Relaxed structures from a DFT study of interstitial F at the coincidence interface of Al-terminated θ-CuAl2(001) with O-terminated α-quartz SiO2(0001)

They can include metastable forms and reference structures, such as a clean host or a free molecule. Learned potentials proposed many of the starting structures, and made any amorphous part.

A periodic cell (Al60Cu30FO60Si25), relaxed in r2SCAN with the first 33 atoms held:
176
Lattice="6.0007 6.0007 0 -12.0015 6.0007 0 0.1169 0.6609 22.6178" pbc="T T T"
Al 0.619 3.66 0.053
Al -5.55 5.508 0.087
Al 3.239 3.536 0.199
Al -7.924 4.222 0.271
Cu -5.971 8.107 0.367
Cu 0.267 1.267 0.821
Al 4.254 6.035 0.824
Al -0.19 6.169 0.822
Cu -5.81 2.96 0.87
Al -7.875 6.956 1.012
Cu -3.74 4.125 1.244
Al -4.161 9.247 1.242
Si 0.973 8.276 19.82
Si -8.948 5.575 20.029
Si -3.844 6.82 20.084
Si -0.735 3.488 20.204
Si -7.188 10.127 20.227
O -0.461 8.734 20.315
O -10.153 6.341 20.795
O -2.442 6.659 20.939
O -5.091 6.608 21.023
O 2.003 7.923 21.016
O -8.457 9.69 21.11
O -2.273 10.514 21.092
O 0.512 3.317 21.195
O -2.027 3.926 21.155
Al -1.923 8.589 21.187
O -5.868 10.186 21.176
Cu -9.641 8.009 22.038
Al -5.25 11.638 22.083
Al -3.192 2.905 22.272
Al -2.028 5.475 22.258
Cu 2.129 6.307 22.436
Cu -2.003 7.808 1.08
Cu -9.868 5.681 1.407
Cu -1.142 3.586 1.749
Cu -4.189 6.745 1.754
Cu 1.942 7.035 1.802
Cu -7.149 9.687 1.956
Al -2.216 5.653 2.863
Al 0.858 4.777 2.974
Al -5.189 4.767 3.09
Al -6.122 7.678 3.107
Al -0.194 7.707 3.106
Al -0.255 1.629 3.162
Al -9.238 8.832 3.213
Al -3.186 2.833 3.263
Al 3.818 5.623 3.343
Al -8.072 5.731 3.288
Al -2.99 8.556 3.33
Al -5.031 10.498 3.39
Cu -7.076 3.714 4.221
Cu -10.175 6.69 4.166
Cu -1.095 3.725 4.251
Cu -4.128 6.67 4.34
Cu 1.844 6.725 4.27
Cu -7.126 9.654 4.429
Al -0.142 5.735 5.429
Al -2.063 1.658 5.491
Al 0.94 2.689 5.486
Al -5.042 2.773 5.458
Al -3.118 4.69 5.48
Al -6.133 5.752 5.492
Al -8.127 7.636 5.508
Al -3.185 10.6 5.503
Al 2.791 4.61 5.621
Al -2.064 7.578 5.578
Al -5.103 8.686 5.61
Al -6.196 11.74 5.56
Cu -1.073 3.696 6.645
Cu -1.105 9.684 6.571
Cu -10.132 6.64 6.684
Cu 1.915 6.709 6.713
Cu -4.121 6.685 6.805
Cu -7.175 9.666 6.871
Al -7.915 5.802 7.656
Al -0.164 7.561 7.715
Al -3.082 2.754 7.811
Al -4.991 4.62 7.847
Al 0.939 4.671 7.82
Al -2.131 5.678 7.922
Al 3.942 5.797 7.942
Al -3.118 8.688 7.931
Al -5.114 10.546 7.863
Al -0.043 1.664 8.017
Al -9.225 8.653 8
Al -6.038 7.745 8.087
Cu -0.977 9.577 8.863
Cu -1.087 3.723 9.04
Cu -10.042 6.351 9.083
Cu 1.951 6.83 9.206
Cu -4.055 6.726 9.429
Cu -7.248 9.717 9.419
Al -7.939 7.294 10.031
Al -8.577 4.704 10.088
Al -5.963 5.342 10.272
Al 0.516 8.465 10.312
Al 0.741 4.695 10.423
Al -2.123 7.975 10.412
Al -2.476 2.439 10.534
Al -5.605 11.043 10.583
Al 3.413 5.575 10.715
Al -1.93 5.284 10.757
Al -5.579 8.111 10.886
Al -10.404 7.508 10.992
F 0.963 3.072 11.31
O -5.393 3.927 11.547
O -2.502 9.566 11.553
O -2.828 3.937 11.726
O -4.989 9.711 11.729
O -0.411 5.198 11.831
O 4.033 7.08 11.766
O -8.822 7.606 11.782
O 2.033 5.264 11.877
O -11.496 6.433 11.926
O -6.312 7.66 12.458
Si -4.188 4.162 12.623
Si -3.666 9.568 12.689
Si -0.765 0.858 12.871
Si 0.781 5.493 12.907
Si -7.783 7.868 13.018
O -4.293 5.665 13.181
O 0.513 6.953 13.529
O -3.525 8.17 13.459
O -0.485 2.23 13.631
O -8.103 9.357 13.579
O -3.63 10.814 13.692
O -4.183 3.142 13.868
O 5.027 5.662 13.912
O 0.913 4.406 14.087
Si -3.855 6.8 14.243
O -8.086 6.859 14.236
Si 1.094 7.943 14.678
Si -7.434 10.313 14.686
Si 0.042 3.237 14.785
Si -8.822 5.587 14.867
O -2.511 6.258 14.964
O -5.004 7.108 15.329
O -1.241 3.931 15.449
O -7.727 4.566 15.442
O -6.215 9.499 15.384
O 2.167 7.082 15.505
O -0.062 8.541 15.633
O 0.936 2.425 15.835
O 3.515 4.77 15.804
O -9.87 6.073 15.989
Si -2.021 5.192 16.085
Si -5.687 8.237 16.267
Si 2.691 5.947 16.541
Si -0.89 9.657 16.472
O -3.309 4.522 16.777
Si -10.497 7.299 16.85
O -1.045 6.008 17.076
O -6.878 7.478 17.052
O 1.451 5.179 17.247
O -5.877 4.603 17.298
O -4.577 8.817 17.287
O 3.661 6.755 17.532
O -1.956 8.954 17.477
O -11.71 6.709 17.729
O -9.351 7.975 17.777
Si -4.399 4.647 17.955
Si 0.18 5.723 18.105
Si -3.361 9.233 18.233
Si -7.83 7.799 18.331
Si 4.902 6.807 18.559
O -4.052 6.056 18.682
O -3.478 10.757 18.724
O 0.737 7.044 18.799
O -4.259 3.446 18.992
O -7.147 9.115 18.958
O -0.399 4.669 19.159
O -1.138 2.189 19.365
O -7.854 6.627 19.449
O 4.71 5.618 19.607
O -3.412 8.387 19.659

A periodic cell (Al60Cu30FO60Si25), relaxed in r2SCAN with the first 33 atoms held:
176
Lattice="6.0007 6.0007 0 -12.0015 6.0007 0 0.1169 0.6609 22.6178" pbc="T T T"
Al 0.619 3.66 0.053
Al -5.55 5.508 0.087
Al 3.239 3.536 0.199
Al -7.924 4.222 0.271
Cu -5.971 8.107 0.367
Cu 0.267 1.267 0.821
Al 4.254 6.035 0.824
Al -0.19 6.169 0.822
Cu -5.81 2.96 0.87
Al -7.875 6.956 1.012
Cu -3.74 4.125 1.244
Al -4.161 9.247 1.242
Si 0.973 8.276 19.82
Si -8.948 5.575 20.029
Si -3.844 6.82 20.084
Si -0.735 3.488 20.204
Si -7.188 10.127 20.227
O -0.461 8.734 20.315
O -10.153 6.341 20.795
O -2.442 6.659 20.939
O -5.091 6.608 21.023
O 2.003 7.923 21.016
O -8.457 9.69 21.11
O -2.273 10.514 21.092
O 0.512 3.317 21.195
O -2.027 3.926 21.155
Al -1.923 8.589 21.187
O -5.868 10.186 21.176
Cu -9.641 8.009 22.038
Al -5.25 11.638 22.083
Al -3.192 2.905 22.272
Al -2.028 5.475 22.258
Cu 2.129 6.307 22.436
Cu -1.996 7.816 1.077
Cu -9.871 5.687 1.423
Cu -4.154 6.719 1.726
Cu -1.15 3.523 1.751
Cu 1.954 7 1.817
Cu -7.151 9.657 1.938
Al -2.2 5.604 2.862
Al -5.224 4.736 3.049
Al 0.841 4.731 2.985
Al -6.087 7.633 3.058
Al -0.184 7.641 3.113
Al -0.262 1.562 3.171
Al -9.247 8.784 3.189
Al -3.204 2.8 3.28
Al 3.817 5.574 3.329
Al -8.038 5.694 3.276
Al -3.016 8.509 3.33
Al -5.035 10.467 3.367
Cu -10.165 6.638 4.152
Cu -1.072 9.646 4.202
Cu -1.095 3.648 4.264
Cu -4.114 6.585 4.304
Cu 1.86 6.663 4.295
Cu -7.114 9.585 4.366
Al -2.057 1.587 5.525
Al 0.951 2.633 5.493
Al -3.113 4.609 5.482
Al -0.113 5.641 5.453
Al -6.122 5.669 5.488
Al -2.023 7.478 5.536
Al -8.113 7.554 5.474
Al -5.061 8.619 5.539
Al 0.97 8.689 5.477
Al -3.175 10.529 5.468
Al -6.189 11.671 5.548
Al 2.824 4.549 5.605
Cu -1.081 9.576 6.554
Cu -1.084 3.606 6.668
Cu -10.129 6.57 6.665
Cu -7.125 9.558 6.746
Cu -4.072 6.594 6.752
Cu 1.953 6.64 6.766
Al -7.994 5.627 7.637
Al -0.157 7.454 7.745
Al -4.942 4.506 7.81
Al 0.974 4.568 7.775
Al -6.095 7.485 7.839
Al -2.127 5.613 7.939
Al -3.09 8.633 7.878
Al -5.114 10.512 7.893
Al -0.026 1.584 8.026
Al -3.007 2.618 7.976
Al 3.996 5.611 7.982
Al -9.159 8.564 7.969
Cu -0.957 9.496 8.863
Cu -0.997 3.731 9.064
Cu -10.001 6.34 9.095
Cu -6.966 9.367 9.131
Cu 1.981 6.532 9.262
Cu -4.103 6.781 9.303
Al -8.503 4.694 10.126
Al -7.921 7.256 10.066
Al 0.867 8.617 10.075
Al -5.92 5.359 10.21
Al 0.927 4.299 10.441
Al -2.089 7.927 10.401
Al -5.568 11.136 10.614
Al -2.28 2.677 10.681
Al -5.52 8.187 10.814
Al 1.606 1.894 10.93
Al -1.596 5.403 10.896
Al 3.174 5.912 11.18
F 4.695 4.975 11.3
O -5.214 3.989 11.414
O -2.445 9.521 11.561
O -8.768 7.686 11.729
O -4.932 9.782 11.706
O -2.665 4.133 11.84
O -11.395 6.604 11.835
O -1.849 1.372 11.87
O -0.063 5.116 11.875
O -6.272 7.711 12.37
Si -4.122 4.239 12.611
O 2.362 5.697 12.682
Si -3.627 9.601 12.686
Si -0.598 0.972 12.884
Si -7.729 7.939 12.97
Si 0.852 5.607 13.147
O -4.357 5.708 13.208
O -3.545 8.21 13.471
O -8.012 9.42 13.558
O -0.211 2.296 13.675
O 0.248 7.02 13.679
O -3.565 10.86 13.667
O -4.22 3.136 13.775
O 5.191 5.75 13.899
O -8.034 6.914 14.177
Si -3.902 6.85 14.258
O 0.851 4.55 14.365
Si -7.388 10.425 14.647
Si 1.009 8.035 14.69
Si -8.832 5.701 14.846
Si 0.002 3.311 14.909
O -2.574 6.303 14.998
O -5.066 7.178 15.315
O -1.422 3.893 15.374
O -6.219 9.599 15.429
O 2.082 7.188 15.541
O -7.8 4.712 15.565
O 3.516 4.909 15.707
O -0.07 8.737 15.654
O -9.94 6.252 15.878
O 0.767 2.556 16.091
Si -2.092 5.187 16.071
Si -5.73 8.299 16.273
Si 2.676 6.028 16.507
Si -0.941 9.767 16.535
O -3.399 4.546 16.76
Si -10.551 7.346 16.907
O -1.042 5.938 17.044
O -6.932 7.524 17.03
O 1.488 5.216 17.259
O -4.613 8.816 17.32
O -5.952 4.682 17.421
O 3.67 6.804 17.51
O -1.986 8.963 17.487
O -11.7 6.632 17.785
O -9.381 7.973 17.838
Si -4.437 4.666 17.98
Si 0.186 5.716 18.091
Si -3.387 9.237 18.247
Si -7.845 7.804 18.343
Si 4.888 6.799 18.563
O -4.029 6.065 18.687
O -3.49 10.765 18.725
O 0.703 7.053 18.795
O -4.261 3.451 18.997
O -7.139 9.108 18.97
O -0.385 4.666 19.16
O -1.129 2.182 19.374
O -7.846 6.622 19.454
O 4.657 5.615 19.613
O -3.421 8.395 19.677

A periodic cell (Al60Cu30FO60Si25), relaxed in r2SCAN with the first 33 atoms held:
176
Lattice="6.0007 6.0007 0 -12.0015 6.0007 0 0.1169 0.6609 22.6178" pbc="T T T"
Al 0.619 3.66 0.053
Al -5.55 5.508 0.087
Al 3.239 3.536 0.199
Al -7.924 4.222 0.271
Cu -5.971 8.107 0.367
Cu 0.267 1.267 0.821
Al 4.254 6.035 0.824
Al -0.19 6.169 0.822
Cu -5.81 2.96 0.87
Al -7.875 6.956 1.012
Cu -3.74 4.125 1.244
Al -4.161 9.247 1.242
Si 0.973 8.276 19.82
Si -8.948 5.575 20.029
Si -3.844 6.82 20.084
Si -0.735 3.488 20.204
Si -7.188 10.127 20.227
O -0.461 8.734 20.315
O -10.153 6.341 20.795
O -2.442 6.659 20.939
O -5.091 6.608 21.023
O 2.003 7.923 21.016
O -8.457 9.69 21.11
O -2.273 10.514 21.092
O 0.512 3.317 21.195
O -2.027 3.926 21.155
Al -1.923 8.589 21.187
O -5.868 10.186 21.176
Cu -9.641 8.009 22.038
Al -5.25 11.638 22.083
Al -3.192 2.905 22.272
Al -2.028 5.475 22.258
Cu 2.129 6.307 22.436
Cu -2.006 7.809 1.079
Cu -9.87 5.679 1.413
Cu -1.151 3.594 1.748
Cu -4.195 6.747 1.756
Cu 1.935 7.027 1.815
Cu -7.161 9.689 1.964
Al -2.229 5.657 2.87
Al 0.843 4.779 2.99
Al -5.197 4.767 3.09
Al -6.129 7.687 3.104
Al -0.208 7.702 3.112
Al -0.272 1.643 3.161
Al 2.748 2.838 3.215
Al -3.203 2.834 3.269
Al 3.802 5.633 3.343
Al -8.077 5.737 3.288
Al -3 8.555 3.329
Al -5.041 10.495 3.389
Cu -7.087 3.716 4.222
Cu -10.19 6.697 4.158
Cu -1.122 3.73 4.253
Cu -4.143 6.673 4.347
Cu 1.833 6.729 4.292
Cu -7.144 9.668 4.43
Al -0.164 5.734 5.428
Al -2.09 1.675 5.515
Al 0.908 2.71 5.488
Al -5.065 2.766 5.482
Al -3.144 4.696 5.496
Al -6.165 5.762 5.481
Al -8.149 7.658 5.515
Al -3.194 10.611 5.497
Al 2.768 4.622 5.637
Al -2.059 7.565 5.571
Al -5.124 8.71 5.599
Al -6.218 11.768 5.551
Cu -1.133 3.722 6.65
Cu -1.115 9.679 6.579
Cu -10.143 6.662 6.669
Cu 1.896 6.723 6.75
Cu -4.139 6.704 6.79
Cu -7.204 9.692 6.87
Al -7.949 5.803 7.654
Al -5.04 4.649 7.82
Al 0.875 4.699 7.804
Al -0.217 7.518 7.769
Al -3.184 8.78 7.825
Al -3.129 2.769 7.85
Al -5.174 10.633 7.872
Al -0.045 1.664 7.995
Al 3.949 5.805 7.978
Al -6.116 7.769 8.039
Al -9.247 8.685 8.014
Al -2.201 5.686 8.066
Cu -1.032 9.553 8.879
Cu -1.103 3.679 9.024
Cu -10.012 6.401 9.085
Cu 1.962 6.726 9.246
Cu -4.156 6.841 9.3
Cu -7.194 9.762 9.424
Al 0.887 8.786 9.974
Al -8.528 4.785 10.141
Al -7.954 7.353 10.054
Al -5.969 5.431 10.238
Al -2.302 8.056 10.308
Al 0.887 4.111 10.352
Al -2.38 2.374 10.54
Al -5.527 11.147 10.592
Al 3.386 5.496 10.827
Al -5.56 8.206 10.841
Al -1.629 5.096 10.881
Al -10.403 7.806 11.002
O -5.234 4.024 11.405
F -1.806 6.796 11.511
O -2.494 9.53 11.545
O 4.173 7.095 11.712
O -4.968 9.769 11.724
O -2.689 3.938 11.819
O -0.046 4.979 11.758
O -8.774 7.614 11.775
O -11.379 6.51 11.897
O 2.435 5.358 12.309
O -6.261 7.66 12.396
Si -4.121 4.174 12.6
Si -3.658 9.581 12.695
Si -0.665 0.862 12.847
Si 0.99 5.423 12.957
Si -7.721 7.854 13.003
O -4.26 5.658 13.196
O 0.46 6.847 13.544
O -3.553 8.189 13.47
O -0.426 2.219 13.644
O -8.027 9.324 13.596
O -3.591 10.834 13.677
O -4.26 3.091 13.775
O 5.153 5.631 13.852
O 0.978 4.355 14.171
O -7.994 6.823 14.21
Si -3.859 6.813 14.253
Si 1.045 7.901 14.629
Si -7.381 10.332 14.662
Si 0.035 3.234 14.816
Si -8.798 5.606 14.863
O -2.52 6.309 15.002
O -5.028 7.11 15.319
O -1.287 3.951 15.373
O -6.185 9.529 15.419
O -7.757 4.563 15.487
O 2.147 7.113 15.501
O -0.094 8.534 15.589
O 3.552 4.834 15.744
O 0.836 2.436 15.948
O -9.864 6.135 15.947
Si -2.013 5.206 16.076
Si -5.682 8.242 16.275
Si 2.714 5.978 16.512
Si -0.888 9.638 16.471
O -3.287 4.529 16.79
Si -10.506 7.298 16.881
O -0.998 5.983 17.057
O -6.877 7.482 17.056
O -5.859 4.579 17.283
O 1.506 5.189 17.258
O -4.556 8.793 17.295
O 3.698 6.78 17.5
O -1.934 8.931 17.498
O -11.674 6.65 17.785
O -9.348 7.976 17.792
Si -4.389 4.643 17.954
Si 0.216 5.711 18.1
Si -3.344 9.224 18.237
Si -7.825 7.799 18.337
Si 4.911 6.799 18.561
O -4.056 6.056 18.684
O -3.461 10.752 18.719
O 0.742 7.042 18.803
O -4.254 3.448 19
O -7.136 9.113 18.963
O -0.378 4.662 19.155
O -1.128 2.184 19.368
O -7.851 6.629 19.459
O 4.676 5.617 19.612
O -3.409 8.389 19.67

A periodic cell (Al60Cu30FO60Si25), relaxed in r2SCAN with the first 33 atoms held:
176
Lattice="6.0007 6.0007 0 -12.0015 6.0007 0 0.1169 0.6609 22.6178" pbc="T T T"
Al 0.619 3.66 0.053
Al -5.55 5.508 0.087
Al 3.239 3.536 0.199
Al -7.924 4.222 0.271
Cu -5.971 8.107 0.367
Cu 0.267 1.267 0.821
Al 4.254 6.035 0.824
Al -0.19 6.169 0.822
Cu -5.81 2.96 0.87
Al -7.875 6.956 1.012
Cu -3.74 4.125 1.244
Al -4.161 9.247 1.242
Si 0.973 8.276 19.82
Si -8.948 5.575 20.029
Si -3.844 6.82 20.084
Si -0.735 3.488 20.204
Si -7.188 10.127 20.227
O -0.461 8.734 20.315
O -10.153 6.341 20.795
O -2.442 6.659 20.939
O -5.091 6.608 21.023
O 2.003 7.923 21.016
O -8.457 9.69 21.11
O -2.273 10.514 21.092
O 0.512 3.317 21.195
O -2.027 3.926 21.155
Al -1.923 8.589 21.187
O -5.868 10.186 21.176
Cu -9.641 8.009 22.038
Al -5.25 11.638 22.083
Al -3.192 2.905 22.272
Al -2.028 5.475 22.258
Cu 2.129 6.307 22.436
Cu -2.003 7.808 1.079
Cu -9.866 5.683 1.417
Cu -1.137 3.586 1.745
Cu -4.188 6.749 1.755
Cu 1.942 7.028 1.808
Cu -7.146 9.686 1.969
Al -2.22 5.649 2.862
Al 0.862 4.781 2.976
Al -5.161 4.774 3.11
Al -6.11 7.681 3.123
Al -0.194 7.703 3.11
Al -0.246 1.634 3.16
Al -9.229 8.845 3.227
Al -3.172 2.831 3.252
Al -8.057 5.733 3.285
Al -2.984 8.559 3.333
Al 3.823 5.629 3.352
Al -5.02 10.489 3.401
Cu -7.063 3.721 4.218
Cu -1.087 3.734 4.239
Cu -10.162 6.691 4.163
Cu 1.847 6.728 4.276
Cu -4.111 6.684 4.368
Cu -7.118 9.666 4.447
Al -2.059 1.668 5.486
Al 0.946 2.697 5.478
Al -5.039 2.783 5.458
Al -3.104 4.7 5.478
Al -0.129 5.732 5.452
Al -6.12 5.78 5.497
Al -8.122 7.651 5.513
Al -3.171 10.618 5.503
Al 2.776 4.616 5.648
Al -2.029 7.584 5.58
Al -5.096 8.7 5.642
Al -6.19 11.753 5.564
Cu -1.054 3.7 6.635
Cu -1.09 9.711 6.564
Cu -10.112 6.654 6.677
Cu 1.909 6.729 6.714
Cu -4.075 6.719 6.857
Cu -7.183 9.669 6.889
Al -3.13 2.821 7.734
Al -7.891 5.856 7.666
Al -5.016 4.684 7.847
Al -0.153 7.622 7.767
Al -0.061 1.624 7.95
Al -2.078 5.681 7.926
Al -3.128 8.785 7.87
Al -5.144 10.617 7.889
Al 0.857 4.797 7.967
Al 3.909 5.793 7.962
Al -9.272 8.724 8.024
Al -5.999 7.775 8.153
Cu -1.016 9.646 8.856
Cu -1.149 3.608 9.011
Cu -10.047 6.444 9.089
Cu 1.97 6.961 9.174
Cu -7.231 9.764 9.432
Cu -3.956 6.721 9.547
Al -8.591 4.816 10.098
Al -8 7.385 10.072
Al -5.99 5.419 10.263
Al 0.531 8.579 10.289
Al -2.227 8.138 10.393
Al -2.508 2.333 10.548
Al 0.651 4.1 10.565
Al -5.563 11.123 10.586
Al -2.003 5.092 10.688
Al 3.307 5.512 10.673
Al -5.602 8.164 10.907
Al 1.494 1.792 11.022
F -0.739 7.715 11.327
O -5.41 4.008 11.52
O -2.544 9.642 11.55
O -2.875 3.818 11.737
O -0.511 5.075 11.802
O 1.928 5.174 11.794
O 3.972 6.981 11.78
O -8.857 7.616 11.792
O -5.022 9.755 11.751
O -11.513 6.486 11.888
O -6.336 7.676 12.463
Si -4.219 4.147 12.625
Si -3.698 9.594 12.703
Si 0.703 5.431 12.843
Si -0.789 0.824 12.854
Si -7.813 7.866 13.024
O -4.248 5.649 13.19
O -3.524 8.169 13.424
O 0.481 6.866 13.532
O -0.571 2.197 13.637
O -8.135 9.346 13.603
O -3.662 10.812 13.73
O -4.285 3.109 13.846
O 5.07 5.617 13.892
O 0.886 4.337 14.019
O -8.088 6.842 14.237
Si -3.839 6.807 14.239
Si 1.041 7.888 14.662
Si -7.434 10.301 14.688
Si 0.008 3.208 14.763
Si -8.825 5.582 14.885
O -2.496 6.288 14.976
O -4.996 7.112 15.317
O -1.245 3.943 15.44
O -7.733 4.549 15.444
O -6.221 9.485 15.39
O 2.146 7.078 15.5
O -0.109 8.488 15.626
O 0.913 2.404 15.815
O 3.524 4.787 15.801
O -9.859 6.072 16.016
Si -2.014 5.205 16.085
Si -5.686 8.226 16.267
Si 2.69 5.954 16.537
Si -0.897 9.631 16.467
O -3.303 4.534 16.775
Si -10.502 7.306 16.851
O -1.036 6.008 17.081
O -6.876 7.466 17.054
O -5.868 4.574 17.277
O 1.46 5.177 17.251
O -4.579 8.81 17.289
O 3.659 6.769 17.525
O -1.961 8.948 17.488
O 0.293 0.718 17.741
O -9.352 7.995 17.767
Si -4.398 4.643 17.95
Si 0.188 5.72 18.107
Si -3.367 9.231 18.237
Si -7.833 7.802 18.326
Si 4.896 6.81 18.559
O -4.062 6.054 18.683
O -3.484 10.755 18.728
O 0.742 7.04 18.804
O -4.257 3.445 18.99
O -7.145 9.113 18.958
O -0.395 4.665 19.158
O -1.146 2.187 19.373
O -7.861 6.629 19.443
O 4.702 5.615 19.601
O -3.416 8.387 19.663

A periodic cell (Al60Cu30FO60Si25), relaxed in r2SCAN with the first 33 atoms held:
176
Lattice="6.0007 6.0007 0 -12.0015 6.0007 0 0.1169 0.6609 22.6178" pbc="T T T"
Al 0.619 3.66 0.053
Al -5.55 5.508 0.087
Al 3.239 3.536 0.199
Al -7.924 4.222 0.271
Cu -5.971 8.107 0.367
Cu 0.267 1.267 0.821
Al 4.254 6.035 0.824
Al -0.19 6.169 0.822
Cu -5.81 2.96 0.87
Al -7.875 6.956 1.012
Cu -3.74 4.125 1.244
Al -4.161 9.247 1.242
Si 0.973 8.276 19.82
Si -8.948 5.575 20.029
Si -3.844 6.82 20.084
Si -0.735 3.488 20.204
Si -7.188 10.127 20.227
O -0.461 8.734 20.315
O -10.153 6.341 20.795
O -2.442 6.659 20.939
O -5.091 6.608 21.023
O 2.003 7.923 21.016
O -8.457 9.69 21.11
O -2.273 10.514 21.092
O 0.512 3.317 21.195
O -2.027 3.926 21.155
Al -1.923 8.589 21.187
O -5.868 10.186 21.176
Cu -9.641 8.009 22.038
Al -5.25 11.638 22.083
Al -3.192 2.905 22.272
Al -2.028 5.475 22.258
Cu 2.129 6.307 22.436
Cu -2.003 7.808 1.081
Cu -9.876 5.685 1.424
Cu -1.165 3.544 1.745
Cu -4.181 6.732 1.754
Cu 1.937 7.007 1.809
Cu -7.154 9.661 1.947
Al -2.221 5.618 2.88
Al 0.806 4.714 2.98
Al -5.212 4.748 3.083
Al -6.119 7.656 3.092
Al -0.214 7.675 3.102
Al -0.305 1.571 3.16
Al -9.257 8.797 3.191
Al -3.236 2.801 3.268
Al 3.793 5.575 3.327
Al -8.073 5.706 3.286
Al -3.018 8.527 3.34
Al -5.049 10.465 3.387
Cu -10.196 6.66 4.15
Cu -1.089 9.674 4.224
Cu -1.154 3.652 4.261
Cu -4.146 6.637 4.347
Cu 1.807 6.665 4.256
Cu -7.14 9.611 4.408
Al -0.197 5.655 5.413
Al -2.125 1.597 5.511
Al 0.878 2.646 5.477
Al -3.175 4.643 5.48
Al -6.147 5.698 5.496
Al -8.135 7.593 5.494
Al 0.934 8.695 5.479
Al -3.19 10.556 5.502
Al -6.226 11.712 5.544
Al 2.778 4.534 5.588
Al -2.069 7.526 5.579
Al -5.113 8.66 5.6
Cu -1.104 9.618 6.579
Cu -1.207 3.61 6.674
Cu -10.144 6.595 6.652
Cu 1.874 6.6 6.666
Cu -4.14 6.641 6.807
Cu -7.177 9.627 6.847
Al -7.921 5.767 7.649
Al 0.839 4.51 7.709
Al -4.941 4.511 7.815
Al -0.147 7.481 7.782
Al -2.143 5.652 7.945
Al 3.959 5.717 7.917
Al -3.098 8.673 7.92
Al -5.114 10.551 7.861
Al -0.044 1.627 8.014
Al -9.203 8.605 7.989
Al -3.097 2.441 8.078
Al -6.068 7.742 8.066
Cu -0.968 9.575 8.867
Cu -1.18 3.666 9.079
Cu 1.815 6.333 9.083
Cu -9.998 6.38 9.072
Cu -4.069 6.823 9.348
Cu -7.157 9.75 9.41
Al -8.525 4.732 10.121
Al -7.934 7.314 10.071
Al -5.934 5.438 10.211
Al 0.738 8.625 10.174
Al 0.829 4.222 10.357
Al -2.053 7.966 10.424
Al -5.499 11.162 10.586
Al -2.337 2.605 10.837
Al 3.382 5.533 10.828
Al -5.538 8.216 10.843
Al 1.599 1.877 10.948
Al -1.645 5.391 10.888
O -5.279 4.152 11.427
F 1.968 8.073 11.386
O -2.43 9.559 11.566
O 4.242 7.116 11.695
O -4.914 9.778 11.702
O -0.066 5.104 11.781
O -8.777 7.669 11.75
O -2.674 4.151 11.895
O -11.322 6.541 11.878
O 2.447 5.42 12.325
O -6.272 7.711 12.388
Si -4.161 4.298 12.62
Si -3.611 9.617 12.692
Si -0.601 0.881 12.837
Si 0.998 5.504 12.97
Si -7.733 7.907 12.989
O -4.325 5.778 13.204
O -3.508 8.248 13.506
O -0.395 2.253 13.623
O 0.484 6.931 13.566
O -8.028 9.377 13.585
O -3.582 10.881 13.666
O -4.295 3.238 13.826
O 5.21 5.654 13.843
O 0.964 4.419 14.171
O -8.008 6.88 14.199
Si -3.863 6.879 14.278
Si 1.052 7.999 14.644
Si -7.382 10.381 14.655
Si 0.04 3.276 14.806
Si -8.798 5.654 14.855
O -2.535 6.321 15.008
O -5.03 7.175 15.34
O -1.295 3.965 15.369
O -6.216 9.573 15.449
O -7.753 4.621 15.49
O 2.164 7.218 15.513
O -0.111 8.573 15.611
O 3.535 4.918 15.701
O 0.841 2.477 15.939
O -9.87 6.172 15.939
Si -2.035 5.211 16.076
Si -5.714 8.282 16.294
Si 2.696 6.041 16.495
Si -0.91 9.679 16.479
O -3.315 4.528 16.777
Si -10.521 7.329 16.874
O -6.912 7.498 17.047
O -1.038 5.988 17.077
O 1.477 5.234 17.206
O -5.885 4.605 17.316
O -4.603 8.817 17.336
O 3.671 6.797 17.525
O -1.969 8.957 17.481
O -11.698 6.672 17.759
O -9.373 7.992 17.81
Si -4.401 4.647 17.956
Si 0.2 5.719 18.09
Si -3.366 9.235 18.246
Si -7.846 7.806 18.34
Si 4.901 6.804 18.562
O -4.049 6.056 18.686
O -3.478 10.762 18.725
O 0.733 7.037 18.813
O -4.257 3.446 18.995
O -7.144 9.113 18.965
O -0.362 4.647 19.143
O -1.133 2.179 19.383
O -7.855 6.63 19.455
O 4.685 5.614 19.607
O -3.408 8.392 19.676
